Relaxed crystal structures

YNi4Sn (Cmmm), relaxed in r2SCAN:
{"group": "Cmmm", "cell": {"a": 5.008, "b": 8.817, "c": 4.074}, "sites": [["Y", "2a", 0, 0, 0], ["Ni", "4f", 0.25, 0.25, 0.5], ["Ni", "4i", 0, 0.3146, 0], ["Sn", "2c", 0.5, 0, 0.5]]}

ScNi4Si (P63/mmc), relaxed in r2SCAN:
{"group": "P6_3/mmc", "cell": {"a": 4.807, "c": 7.589}, "sites": [["Sc", "2b", 0, 0, 0.25], ["Ni", "2c", "1/3", "2/3", 0.25], ["Si", "2d", "1/3", "2/3", 0.75], ["Ni", "6g", 0.5, 0, 0]]}

ScNi4Si (Cccm), relaxed in r2SCAN:
{"group": "Cccm", "cell": {"a": 4.606, "b": 8.281, "c": 7.875}, "sites": [["Sc", "4a", 0, 0, 0.25], ["Ni", "8h", 0, 0.3286, 0.25], ["Ni", "4d", 0, 0.5, 0], ["Ni", "4f", 0.25, 0.75, 0], ["Si", "4e", 0.25, 0.25, 0]]}

ScNi4Si (Cmmm), relaxed in PBEsol:
{"group": "Cmmm", "cell": {"a": 4.838, "b": 7.869, "c": 3.903}, "sites": [["Sc", "2a", 0, 0, 0], ["Ni", "4f", 0.25, 0.25, 0.5], ["Ni", "4i", 0, 0.3381, 0], ["Si", "2c", 0.5, 0, 0.5]]}
